Relaxed structures from a DFT study of O at the (10-11)[1-210] symmetric tilt grain boundary in hcp Ti

They can include metastable forms and reference structures, such as a clean host or a free molecule. Learned potentials proposed many of the starting structures, and made any amorphous part.

A periodic cell (Ti96), relaxed in r2SCAN:
96
Lattice="11.7429 0 0 -5.8714 10.1696 0 0 0 13.915" pbc="T T T"
Ti -0.001 1.694 1.16
Ti 2.934 1.695 1.159
Ti 5.87 1.695 1.159
Ti 8.807 1.696 1.159
Ti -1.471 4.238 1.159
Ti 1.467 4.238 1.159
Ti 4.403 4.238 1.16
Ti 7.338 4.236 1.16
Ti -2.937 6.781 1.159
Ti -0.001 6.779 1.16
Ti 2.935 6.78 1.159
Ti 5.869 6.78 1.16
Ti -4.404 9.322 1.159
Ti -1.469 9.323 1.159
Ti 1.466 9.322 1.159
Ti 4.402 9.323 1.159
Ti 1.468 0.848 3.479
Ti 4.404 0.848 3.479
Ti 7.34 0.848 3.478
Ti 10.275 0.847 3.479
Ti 0.001 3.39 3.477
Ti 2.936 3.39 3.478
Ti 5.871 3.39 3.48
Ti 8.808 3.39 3.479
Ti -1.468 5.932 3.479
Ti 1.469 5.933 3.479
Ti 4.404 5.933 3.479
Ti 7.34 5.933 3.478
Ti -2.935 8.475 3.479
Ti 0 8.475 3.479
Ti 2.937 8.475 3.479
Ti 5.872 8.476 3.479
Ti -0.002 1.695 5.798
Ti 2.935 1.696 5.797
Ti 5.871 1.694 5.798
Ti 8.805 1.695 5.798
Ti -1.468 4.237 5.798
Ti 1.467 4.236 5.797
Ti 4.401 4.238 5.798
Ti 7.338 4.238 5.798
Ti -2.937 6.78 5.798
Ti -0.002 6.78 5.797
Ti 2.935 6.781 5.798
Ti 5.87 6.78 5.799
Ti -4.405 9.322 5.798
Ti -1.47 9.323 5.798
Ti 1.467 9.322 5.797
Ti 4.403 9.322 5.798
Ti 1.469 0.848 8.115
Ti 4.404 0.848 8.117
Ti 7.34 0.847 8.117
Ti 10.275 0.848 8.116
Ti 0 3.391 8.116
Ti 2.936 3.389 8.118
Ti 5.873 3.391 8.116
Ti 8.807 3.39 8.117
Ti -1.468 5.933 8.117
Ti 1.468 5.933 8.117
Ti 4.404 5.933 8.118
Ti 7.341 5.933 8.118
Ti -2.936 8.474 8.118
Ti 0.001 8.476 8.117
Ti 2.936 8.475 8.118
Ti 5.872 8.476 8.117
Ti -0.001 1.696 10.435
Ti 2.934 1.695 10.437
Ti 5.871 1.696 10.436
Ti 8.806 1.694 10.436
Ti -1.469 4.237 10.436
Ti 1.466 4.238 10.437
Ti 4.403 4.237 10.437
Ti 7.337 4.238 10.437
Ti -2.937 6.779 10.437
Ti -0.001 6.781 10.435
Ti 2.935 6.779 10.437
Ti 5.871 6.781 10.436
Ti -4.405 9.323 10.436
Ti -1.468 9.322 10.435
Ti 1.467 9.322 10.436
Ti 4.402 9.322 10.437
Ti 1.468 0.848 12.755
Ti 4.404 0.848 12.755
Ti 7.34 0.848 12.756
Ti 10.276 0.848 12.754
Ti 0.001 3.39 12.756
Ti 2.936 3.391 12.755
Ti 5.872 3.39 12.756
Ti 8.807 3.391 12.754
Ti -1.467 5.932 12.755
Ti 1.468 5.932 12.756
Ti 4.404 5.933 12.755
Ti 7.339 5.933 12.757
Ti -2.935 8.476 12.754
Ti 0 8.475 12.756
Ti 2.936 8.475 12.755
Ti 5.872 8.474 12.756

A periodic cell (OTi96), relaxed in r2SCAN:
97
Lattice="11.7429 0 0 -5.8714 10.1696 0 0 0 13.915" pbc="T T T"
O 11.741 -0.001 0.002
Ti -0.003 1.692 1.197
Ti 2.95 1.704 1.191
Ti 5.868 1.69 1.161
Ti 8.787 1.704 1.19
Ti -1.468 4.237 1.17
Ti 1.462 4.236 1.17
Ti 4.396 4.239 1.161
Ti 7.34 4.239 1.162
Ti -2.938 6.782 1.169
Ti -0.004 6.779 1.164
Ti 2.931 6.782 1.169
Ti 5.868 6.759 1.19
Ti -4.409 9.323 1.198
Ti -1.473 9.319 1.17
Ti 1.466 9.319 1.17
Ti 4.402 9.323 1.197
Ti 4.408 0.846 3.489
Ti 7.333 0.847 3.488
Ti 1.477 0.853 3.477
Ti 10.263 0.853 3.476
Ti -0.002 3.397 3.483
Ti 2.936 3.394 3.489
Ti 5.869 3.389 3.471
Ti 8.803 3.393 3.489
Ti -1.467 5.933 3.482
Ti 1.463 5.934 3.482
Ti 4.399 5.927 3.488
Ti 7.34 5.928 3.488
Ti -2.931 8.47 3.484
Ti -0.002 8.47 3.483
Ti 2.928 8.47 3.484
Ti 5.87 8.461 3.476
Ti -0.003 1.694 5.805
Ti 2.932 1.694 5.809
Ti 5.869 1.698 5.803
Ti 8.805 1.693 5.809
Ti -1.472 4.239 5.802
Ti 1.466 4.238 5.802
Ti 4.404 4.235 5.803
Ti 7.333 4.235 5.803
Ti -2.938 6.777 5.801
Ti -0.003 6.779 5.8
Ti 2.932 6.777 5.801
Ti 5.868 6.78 5.809
Ti -4.408 9.322 5.805
Ti -1.469 9.322 5.802
Ti 1.462 9.322 5.801
Ti 4.402 9.322 5.805
Ti 1.465 0.847 8.113
Ti 4.404 0.847 8.118
Ti 7.335 0.846 8.117
Ti 10.275 0.846 8.113
Ti -0.002 3.388 8.11
Ti 2.935 3.391 8.118
Ti 5.87 3.389 8.118
Ti 8.804 3.391 8.117
Ti -1.466 5.934 8.116
Ti 1.462 5.934 8.115
Ti 4.4 5.93 8.117
Ti 7.339 5.93 8.117
Ti -2.939 8.475 8.11
Ti -0.002 8.47 8.116
Ti 2.935 8.475 8.11
Ti 5.869 8.475 8.114
Ti -0.003 1.707 10.442
Ti 2.939 1.698 10.435
Ti 5.869 1.699 10.436
Ti 8.798 1.698 10.435
Ti -1.474 4.241 10.43
Ti 1.467 4.241 10.43
Ti 4.404 4.235 10.437
Ti 7.333 4.235 10.436
Ti -2.937 6.775 10.43
Ti -0.004 6.779 10.448
Ti 2.93 6.775 10.43
Ti 5.868 6.772 10.434
Ti -4.396 9.316 10.443
Ti -1.466 9.322 10.431
Ti 1.459 9.322 10.43
Ti 4.389 9.316 10.442
Ti 1.464 0.846 12.722
Ti 4.401 0.85 12.749
Ti 7.339 0.849 12.749
Ti 10.275 0.846 12.721
Ti -0.002 3.409 12.728
Ti 2.935 3.387 12.749
Ti 8.804 3.387 12.749
Ti 4.405 5.933 12.749
Ti 7.334 5.932 12.749
Ti -2.921 8.465 12.728
Ti 2.917 8.465 12.727
Ti 5.87 8.476 12.721
Ti 5.87 3.389 12.755
Ti -1.474 5.93 12.757
Ti 1.47 5.929 12.757
Ti -0.002 8.478 12.757

A periodic cell (OTi95), relaxed in r2SCAN:
96
Lattice="11.7429 0 0 -5.8714 10.1696 0 0 0 13.915" pbc="T T T"
Ti 2.953 1.735 1.162
Ti 5.906 1.671 1.175
Ti 8.867 1.7 1.204
Ti -1.447 4.176 1.203
Ti 1.563 4.22 1.188
Ti 4.429 4.205 1.165
Ti 7.359 4.221 1.202
Ti 0.02 6.736 1.175
Ti -2.901 6.755 1.175
Ti 2.95 6.767 1.164
Ti 5.909 6.768 1.165
Ti 4.461 9.241 1.188
Ti -4.436 9.282 1.163
Ti -1.475 9.322 1.162
Ti 1.512 9.32 1.174
Ti 1.471 0.842 3.426
Ti 4.41 0.834 3.479
Ti 7.359 0.838 3.493
Ti 10.287 0.817 3.478
Ti 0.028 3.389 3.477
Ti 2.957 3.379 3.514
Ti 5.886 3.373 3.491
Ti 8.848 3.362 3.486
Ti -1.453 5.915 3.493
Ti 1.491 5.92 3.491
Ti 4.426 5.916 3.466
Ti 7.358 5.922 3.491
Ti -2.924 8.47 3.478
Ti 0.009 8.466 3.461
Ti 2.954 8.456 3.491
Ti 5.888 8.455 3.514
Ti 0.028 1.675 5.711
Ti 2.941 1.666 5.795
Ti 5.883 1.68 5.805
Ti 8.838 1.672 5.814
Ti -1.436 4.215 5.814
Ti 1.474 4.224 5.818
Ti 4.428 4.227 5.803
Ti 7.37 4.215 5.806
Ti -2.921 6.771 5.805
Ti 0.024 6.776 5.8
Ti 2.965 6.759 5.805
Ti 5.889 6.757 5.804
Ti -4.38 9.326 5.795
Ti -1.44 9.301 5.796
Ti 1.479 9.297 5.8
Ti 4.414 9.317 5.818
Ti 1.47 0.842 8.109
Ti 4.424 0.82 8.121
Ti 7.368 0.829 8.116
Ti 10.319 0.841 8.13
Ti 0.023 3.349 8.13
Ti 2.968 3.376 8.119
Ti 5.892 3.372 8.116
Ti 8.828 3.374 8.126
Ti -1.441 5.911 8.116
Ti 1.486 5.918 8.126
Ti 4.427 5.915 8.12
Ti 7.361 5.917 8.116
Ti 5.896 8.448 8.119
Ti -2.906 8.465 8.12
Ti 0.016 8.461 8.117
Ti 2.953 8.461 8.126
Ti 2.961 1.668 10.428
Ti 5.893 1.685 10.439
Ti 1.483 4.213 10.446
Ti 4.429 4.225 10.438
Ti 7.352 4.226 10.43
Ti -2.92 6.76 10.439
Ti 0.025 6.782 10.437
Ti 2.968 6.756 10.445
Ti 5.891 6.758 10.439
Ti -4.372 9.308 10.427
Ti 1.475 9.293 10.437
Ti 4.428 9.315 10.446
Ti 0.026 1.676 10.511
Ti 8.839 1.651 10.457
Ti -1.418 4.225 10.458
Ti -1.438 9.3 10.461
Ti 1.522 0.812 12.742
Ti 7.354 0.815 12.737
Ti 2.973 3.37 12.738
Ti 8.824 3.376 12.696
Ti -1.435 5.93 12.737
Ti 5.904 8.447 12.737
Ti 4.429 0.84 12.768
Ti 10.338 0.831 12.812
Ti 0.042 3.339 12.812
Ti 5.908 3.379 12.756
Ti 1.488 5.906 12.755
Ti 4.431 5.913 12.767
Ti 7.364 5.899 12.756
Ti -2.921 8.451 12.767
Ti 0.03 8.453 12.786
Ti 2.966 8.465 12.753
O 10.257 2.549 13.884

A periodic cell (OTi120), relaxed in r2SCAN with the first 10 atoms held:
121
Lattice="7.3393 -5.2894 0 7.3393 5.2894 0 0 0 26.9414" pbc="T T T"
Ti 5.872 -2.324 0
Ti 8.807 -2.324 0
Ti 1.468 0.16 0
Ti 4.404 0.16 0
Ti 7.339 0.16 0
Ti 10.275 0.16 0
Ti 13.211 0.16 0
Ti 4.404 2.965 0
Ti 7.339 2.965 0
Ti 10.275 2.965 0
Ti 7.339 -3.845 2.102
Ti 2.935 1.443 2.104
Ti 5.872 1.444 2.103
Ti 8.806 1.444 2.103
Ti 11.743 1.443 2.104
Ti 4.404 -1.064 2.417
Ti 7.339 -1.064 2.422
Ti 10.274 -1.064 2.417
Ti 5.872 4.225 2.42
Ti 8.806 4.225 2.42
Ti 5.867 -2.639 4.33
Ti 8.81 -2.639 4.33
Ti 4.401 2.651 4.327
Ti 7.339 2.65 4.333
Ti 10.277 2.651 4.327
Ti 7.338 -5.109 4.655
Ti 2.937 0.178 4.66
Ti 5.867 0.179 4.657
Ti 8.809 0.18 4.657
Ti 11.74 0.178 4.66
Ti 4.405 -1.411 6.57
Ti 7.338 -1.408 6.553
Ti 10.272 -1.411 6.57
Ti 5.873 3.88 6.561
Ti 8.803 3.88 6.56
Ti 5.873 -3.873 6.898
Ti 8.803 -3.873 6.899
Ti 4.403 1.418 6.893
Ti 7.338 1.416 6.905
Ti 10.273 1.418 6.893
Ti 2.934 -0.17 8.799
Ti 5.861 -0.172 8.804
Ti 8.814 -0.172 8.804
Ti 11.742 -0.17 8.799
Ti 7.338 5.115 8.807
Ti 4.398 -2.645 9.144
Ti 7.337 -2.637 9.115
Ti 10.276 -2.645 9.144
Ti 5.86 2.644 9.127
Ti 8.814 2.644 9.127
Ti 5.889 -4.208 11.042
Ti 8.785 -4.208 11.041
Ti 7.337 1.064 11.019
Ti 4.409 1.071 11.056
Ti 10.265 1.071 11.055
Ti 2.932 -1.431 11.348
Ti 11.742 -1.431 11.348
Ti 5.889 -1.444 11.362
Ti 8.784 -1.444 11.362
Ti 7.337 3.852 11.351
Ti 4.399 -2.957 13.425
Ti 10.274 -2.957 13.425
Ti 7.337 -0.104 13.439
Ti 1.467 -0.158 13.457
Ti 4.404 -0.152 13.479
Ti 10.27 -0.152 13.479
Ti 13.207 -0.158 13.458
Ti 5.863 2.34 13.459
Ti 8.81 2.34 13.459
Ti 7.337 -2.961 13.579
Ti 2.94 -1.438 15.576
Ti 5.858 -1.375 15.608
Ti 8.815 -1.375 15.608
Ti 11.734 -1.437 15.576
Ti 7.337 3.858 15.592
O 7.337 -2.81 15.676
Ti 1.482 1.044 15.852
Ti 13.192 1.044 15.852
Ti 4.385 1.074 15.905
Ti 7.337 1.092 15.859
Ti 10.289 1.074 15.905
Ti 4.398 -2.613 17.83
Ti 7.337 -2.634 17.777
Ti 10.275 -2.612 17.83
Ti 5.869 2.65 17.812
Ti 8.805 2.65 17.812
Ti 2.923 -0.161 18.12
Ti 5.879 -0.183 18.146
Ti 8.797 -0.183 18.146
Ti 11.753 -0.162 18.12
Ti 7.338 5.092 18.147
Ti 5.872 -3.854 20.047
Ti 8.803 -3.854 20.047
Ti 4.4 1.42 20.042
Ti 10.275 1.419 20.041
Ti 7.337 1.433 20.051
Ti 4.391 -1.406 20.393
Ti 7.338 -1.405 20.365
Ti 10.285 -1.406 20.393
Ti 5.861 3.886 20.372
Ti 8.815 3.886 20.372
Ti 7.338 -5.107 22.279
Ti 2.93 0.193 22.287
Ti 5.872 0.185 22.282
Ti 8.804 0.185 22.282
Ti 11.746 0.193 22.287
Ti 5.878 -2.633 22.615
Ti 8.799 -2.633 22.615
Ti 4.409 2.659 22.608
Ti 7.339 2.655 22.616
Ti 10.269 2.66 22.608
Ti 4.402 -1.061 24.519
Ti 7.339 -1.059 24.525
Ti 10.276 -1.061 24.519
Ti 5.871 4.23 24.523
Ti 8.807 4.23 24.523
Ti 7.34 -3.842 24.835
Ti 2.937 1.448 24.842
Ti 5.87 1.448 24.837
Ti 8.809 1.447 24.837
Ti 11.741 1.448 24.841

A periodic cell (OTi120), relaxed in r2SCAN with the first 10 atoms held:
121
Lattice="7.3393 -5.2894 0 7.3393 5.2894 0 0 0 26.9414" pbc="T T T"
Ti 5.872 -2.324 0
Ti 8.807 -2.324 0
Ti 1.468 0.16 0
Ti 4.404 0.16 0
Ti 7.339 0.16 0
Ti 10.275 0.16 0
Ti 13.211 0.16 0
Ti 4.404 2.965 0
Ti 7.339 2.965 0
Ti 10.275 2.965 0
Ti 7.339 -3.845 2.103
Ti 2.936 1.446 2.107
Ti 5.874 1.447 2.1
Ti 8.804 1.447 2.1
Ti 11.743 1.446 2.107
Ti 4.403 -1.061 2.417
Ti 7.338 -1.066 2.423
Ti 10.273 -1.061 2.417
Ti 5.87 4.227 2.418
Ti 8.807 4.228 2.418
Ti 5.864 -2.635 4.332
Ti 8.812 -2.635 4.332
Ti 4.397 2.655 4.326
Ti 7.338 2.664 4.33
Ti 10.279 2.655 4.326
Ti 5.865 0.187 4.649
Ti 8.809 0.187 4.648
Ti 7.337 -5.104 4.662
Ti 2.929 0.178 4.663
Ti 11.746 0.178 4.663
Ti 7.337 -1.396 6.529
Ti 4.414 -1.394 6.57
Ti 10.26 -1.394 6.569
Ti 5.876 3.88 6.566
Ti 8.799 3.88 6.566
Ti 5.871 -3.882 6.904
Ti 8.802 -3.882 6.904
Ti 4.39 1.429 6.894
Ti 7.337 1.403 6.884
Ti 10.282 1.429 6.894
Ti 2.945 -0.182 8.792
Ti 11.728 -0.182 8.792
Ti 5.86 -0.129 8.801
Ti 8.813 -0.129 8.802
Ti 7.336 5.122 8.809
Ti 4.392 -2.679 9.133
Ti 10.279 -2.679 9.133
Ti 7.335 -2.646 9.148
Ti 5.875 2.645 9.161
Ti 8.796 2.644 9.161
O 7.336 -0.796 10.095
Ti 5.874 -4.219 11.035
Ti 8.798 -4.219 11.035
Ti 4.396 1.113 11.073
Ti 7.336 1.051 11.053
Ti 10.275 1.113 11.072
Ti 5.862 -1.485 11.386
Ti 8.808 -1.485 11.387
Ti 2.946 -1.418 11.383
Ti 11.723 -1.418 11.383
Ti 7.335 3.847 11.376
Ti 4.393 -2.953 13.492
Ti 10.275 -2.953 13.493
Ti 7.334 -2.944 13.501
Ti 4.413 -0.159 13.478
Ti 7.335 -0.154 13.524
Ti 10.257 -0.158 13.478
Ti 1.463 -0.145 13.481
Ti 13.206 -0.145 13.481
Ti 5.866 2.35 13.471
Ti 8.802 2.35 13.471
Ti 2.927 -1.432 15.584
Ti 5.872 -1.432 15.598
Ti 8.796 -1.432 15.598
Ti 11.741 -1.432 15.584
Ti 7.334 3.864 15.58
Ti 5.866 -4.215 15.903
Ti 8.802 -4.215 15.904
Ti 4.404 1.073 15.899
Ti 7.334 1.085 15.913
Ti 10.263 1.073 15.899
Ti 4.395 -2.64 17.811
Ti 7.334 -2.642 17.819
Ti 10.272 -2.64 17.81
Ti 5.862 2.652 17.815
Ti 8.806 2.652 17.815
Ti 2.933 -0.167 18.14
Ti 5.866 -0.168 18.145
Ti 8.801 -0.168 18.145
Ti 11.735 -0.167 18.14
Ti 7.334 5.119 18.14
Ti 5.867 -3.869 20.046
Ti 8.8 -3.869 20.046
Ti 4.398 1.419 20.049
Ti 7.334 1.423 20.045
Ti 10.269 1.419 20.049
Ti 4.398 -1.409 20.38
Ti 7.335 -1.406 20.384
Ti 10.271 -1.409 20.38
Ti 5.866 3.883 20.382
Ti 8.803 3.883 20.382
Ti 7.334 -5.108 22.286
Ti 2.932 0.182 22.285
Ti 5.865 0.181 22.285
Ti 8.804 0.182 22.286
Ti 11.737 0.182 22.285
Ti 5.868 -2.637 22.614
Ti 8.804 -2.637 22.614
Ti 4.401 2.653 22.614
Ti 7.336 2.652 22.614
Ti 10.272 2.653 22.614
Ti 4.401 -1.064 24.524
Ti 7.336 -1.063 24.522
Ti 10.272 -1.064 24.524
Ti 5.869 4.226 24.523
Ti 8.804 4.226 24.523
Ti 7.338 -3.844 24.839
Ti 2.935 1.444 24.839
Ti 5.87 1.445 24.839
Ti 8.806 1.445 24.839
Ti 11.742 1.444 24.839

A periodic cell (OTi120), relaxed in r2SCAN with the first 10 atoms held:
121
Lattice="7.3393 -5.2894 0 7.3393 5.2894 0 0 0 26.9414" pbc="T T T"
Ti 5.872 -2.324 0
Ti 8.807 -2.324 0
Ti 1.468 0.16 0
Ti 4.404 0.16 0
Ti 7.339 0.16 0
Ti 10.275 0.16 0
Ti 13.211 0.16 0
Ti 4.404 2.965 0
Ti 7.339 2.965 0
Ti 10.275 2.965 0
Ti 7.341 -3.845 2.103
Ti 2.934 1.445 2.102
Ti 5.872 1.446 2.105
Ti 8.807 1.444 2.102
Ti 11.742 1.446 2.105
Ti 4.403 -1.062 2.419
Ti 7.339 -1.063 2.419
Ti 10.274 -1.063 2.42
Ti 5.871 4.228 2.419
Ti 8.806 4.225 2.419
Ti 5.868 -2.637 4.325
Ti 8.806 -2.635 4.334
Ti 4.405 2.653 4.325
Ti 7.337 2.654 4.33
Ti 10.276 2.654 4.33
Ti 7.34 -5.106 4.657
Ti 2.933 0.184 4.657
Ti 5.87 0.181 4.66
Ti 8.806 0.184 4.655
Ti 11.742 0.181 4.66
Ti 4.396 -1.402 6.563
Ti 7.345 -1.408 6.56
Ti 10.267 -1.408 6.56
Ti 5.877 3.888 6.563
Ti 8.806 3.881 6.562
Ti 5.874 -3.86 6.894
Ti 8.805 -3.873 6.906
Ti 4.398 1.429 6.894
Ti 7.338 1.42 6.897
Ti 10.273 1.419 6.897
Ti 2.948 -0.168 8.812
Ti 5.857 -0.173 8.784
Ti 8.806 -0.169 8.807
Ti 11.754 -0.173 8.784
Ti 7.324 5.121 8.811
Ti 4.402 -2.648 9.126
Ti 7.338 -2.631 9.132
Ti 10.272 -2.631 9.133
Ti 5.869 2.641 9.126
Ti 8.805 2.658 9.134
Ti 1.466 1.035 11.027
Ti 7.339 1.058 11.031
Ti 10.271 1.058 11.031
Ti 5.879 -4.196 11.069
Ti 4.392 1.093 11.069
Ti 5.849 -1.402 11.332
Ti 11.76 -1.402 11.332
Ti 2.944 -1.445 11.357
Ti 8.805 -1.44 11.384
Ti 7.325 3.844 11.356
Ti 4.433 -2.951 13.471
Ti 7.317 -2.979 13.471
Ti 10.292 -2.98 13.471
O 8.805 -1.512 13.471
Ti 1.465 -0.15 13.471
Ti 4.395 -0.166 13.471
Ti 13.215 -0.166 13.471
Ti 7.323 -0.101 13.471
Ti 10.287 -0.101 13.471
Ti 5.837 2.338 13.47
Ti 8.804 2.359 13.471
Ti 2.944 -1.445 15.585
Ti 5.849 -1.402 15.609
Ti 8.805 -1.44 15.558
Ti 11.76 -1.402 15.61
Ti 7.326 3.844 15.585
Ti 5.879 -4.196 15.872
Ti 1.466 1.035 15.915
Ti 4.392 1.093 15.872
Ti 7.339 1.058 15.911
Ti 10.271 1.058 15.91
Ti 4.402 -2.648 17.816
Ti 7.338 -2.631 17.809
Ti 10.272 -2.631 17.809
Ti 5.869 2.641 17.816
Ti 8.805 2.658 17.808
Ti 2.948 -0.169 18.13
Ti 8.806 -0.169 18.134
Ti 7.324 5.121 18.13
Ti 5.857 -0.173 18.157
Ti 11.754 -0.173 18.157
Ti 5.874 -3.86 20.048
Ti 8.805 -3.873 20.036
Ti 4.398 1.429 20.048
Ti 7.338 1.419 20.044
Ti 10.273 1.419 20.044
Ti 4.395 -1.402 20.378
Ti 7.345 -1.408 20.381
Ti 10.267 -1.408 20.381
Ti 5.877 3.888 20.379
Ti 8.806 3.881 20.379
Ti 7.339 -5.106 22.285
Ti 2.933 0.184 22.285
Ti 5.87 0.18 22.281
Ti 8.806 0.184 22.286
Ti 11.742 0.181 22.281
Ti 5.868 -2.637 22.616
Ti 8.806 -2.635 22.608
Ti 4.405 2.653 22.616
Ti 7.337 2.654 22.611
Ti 10.276 2.654 22.611
Ti 4.402 -1.062 24.523
Ti 7.339 -1.063 24.522
Ti 10.274 -1.064 24.522
Ti 5.871 4.228 24.523
Ti 8.806 4.225 24.523
Ti 7.341 -3.844 24.839
Ti 2.934 1.445 24.839
Ti 5.872 1.446 24.836
Ti 8.807 1.445 24.839
Ti 11.742 1.446 24.837

A periodic cell (OTi120), relaxed in r2SCAN with the first 10 atoms held:
121
Lattice="7.3393 -5.2894 0 7.3393 5.2894 0 0 0 26.9414" pbc="T T T"
Ti 5.872 -2.324 0
Ti 8.807 -2.324 0
Ti 1.468 0.16 0
Ti 4.404 0.16 0
Ti 7.339 0.16 0
Ti 10.275 0.16 0
Ti 13.211 0.16 0
Ti 4.404 2.965 0
Ti 7.339 2.965 0
Ti 10.275 2.965 0
Ti 7.34 -3.838 2.105
Ti 2.938 1.453 2.1
Ti 5.871 1.453 2.104
Ti 8.808 1.453 2.103
Ti 11.741 1.453 2.1
Ti 1.469 -1.054 2.418
Ti 4.403 -1.055 2.419
Ti 7.339 -1.055 2.415
Ti 10.276 -1.055 2.418
Ti 13.21 -1.054 2.418
Ti 5.874 -2.621 4.323
Ti 8.805 -2.621 4.323
Ti 4.405 2.668 4.332
Ti 7.339 2.67 4.327
Ti 10.274 2.668 4.332
Ti 2.933 0.198 4.65
Ti 11.745 0.198 4.65
Ti 7.339 -5.095 4.663
Ti 5.872 0.198 4.653
Ti 8.806 0.198 4.653
Ti 4.399 -1.382 6.552
Ti 7.339 -1.377 6.556
Ti 10.279 -1.382 6.553
Ti 5.864 3.903 6.565
Ti 8.813 3.903 6.565
Ti 5.862 -3.844 6.887
Ti 8.815 -3.844 6.886
Ti 4.405 1.44 6.901
Ti 7.338 1.445 6.893
Ti 10.272 1.44 6.901
Ti 2.925 -0.136 8.807
Ti 5.877 -0.141 8.794
Ti 8.8 -0.141 8.794
Ti 11.752 -0.136 8.807
Ti 7.339 5.158 8.763
Ti 4.389 -2.606 9.115
Ti 7.338 -2.625 9.108
Ti 10.287 -2.606 9.115
Ti 5.88 2.665 9.143
Ti 8.796 2.666 9.143
Ti 5.857 -4.144 11.029
Ti 8.819 -4.144 11.029
Ti 4.392 1.09 11.025
Ti 10.285 1.09 11.026
Ti 7.338 1.099 11.055
Ti 2.946 -1.436 11.369
Ti 5.864 -1.412 11.361
Ti 8.811 -1.412 11.361
Ti 11.73 -1.436 11.369
Ti 7.338 3.889 11.376
O 7.338 -4.8 12.329
Ti 7.338 -2.982 13.367
Ti 5.872 2.338 13.432
Ti 8.803 2.338 13.431
Ti 4.401 -2.925 13.455
Ti 10.275 -2.925 13.455
Ti 1.494 -0.205 13.527
Ti 7.338 -0.163 13.482
Ti 13.182 -0.205 13.527
Ti 4.4 -0.142 13.481
Ti 10.276 -0.142 13.481
Ti 2.943 -1.47 15.604
Ti 11.733 -1.471 15.604
Ti 5.89 -1.448 15.571
Ti 8.786 -1.448 15.571
Ti 7.338 3.824 15.607
Ti 4.399 1.043 15.902
Ti 7.338 1.049 15.899
Ti 10.277 1.043 15.902
Ti 1.469 1.057 15.894
Ti 13.207 1.057 15.894
Ti 4.399 -2.658 17.814
Ti 7.338 -2.664 17.824
Ti 10.277 -2.658 17.814
Ti 5.865 2.624 17.822
Ti 8.811 2.624 17.822
Ti 2.93 -0.184 18.141
Ti 5.87 -0.195 18.133
Ti 8.806 -0.195 18.133
Ti 11.747 -0.184 18.141
Ti 7.338 5.097 18.147
Ti 5.872 -3.887 20.049
Ti 8.805 -3.887 20.049
Ti 4.404 1.399 20.049
Ti 7.338 1.4 20.045
Ti 10.273 1.399 20.049
Ti 4.403 -1.426 20.381
Ti 7.339 -1.423 20.383
Ti 10.275 -1.426 20.381
Ti 5.87 3.865 20.383
Ti 8.807 3.865 20.384
Ti 7.339 -5.122 22.287
Ti 2.936 0.169 22.285
Ti 5.869 0.168 22.286
Ti 8.808 0.168 22.286
Ti 11.741 0.169 22.285
Ti 5.871 -2.649 22.615
Ti 8.807 -2.649 22.615
Ti 4.403 2.641 22.615
Ti 7.339 2.639 22.614
Ti 10.276 2.641 22.615
Ti 4.404 -1.071 24.525
Ti 7.339 -1.07 24.523
Ti 10.274 -1.071 24.525
Ti 5.872 4.219 24.524
Ti 8.806 4.219 24.523
Ti 7.339 -3.851 24.84
Ti 2.936 1.437 24.84
Ti 5.871 1.438 24.84
Ti 8.807 1.438 24.84
Ti 11.743 1.437 24.84
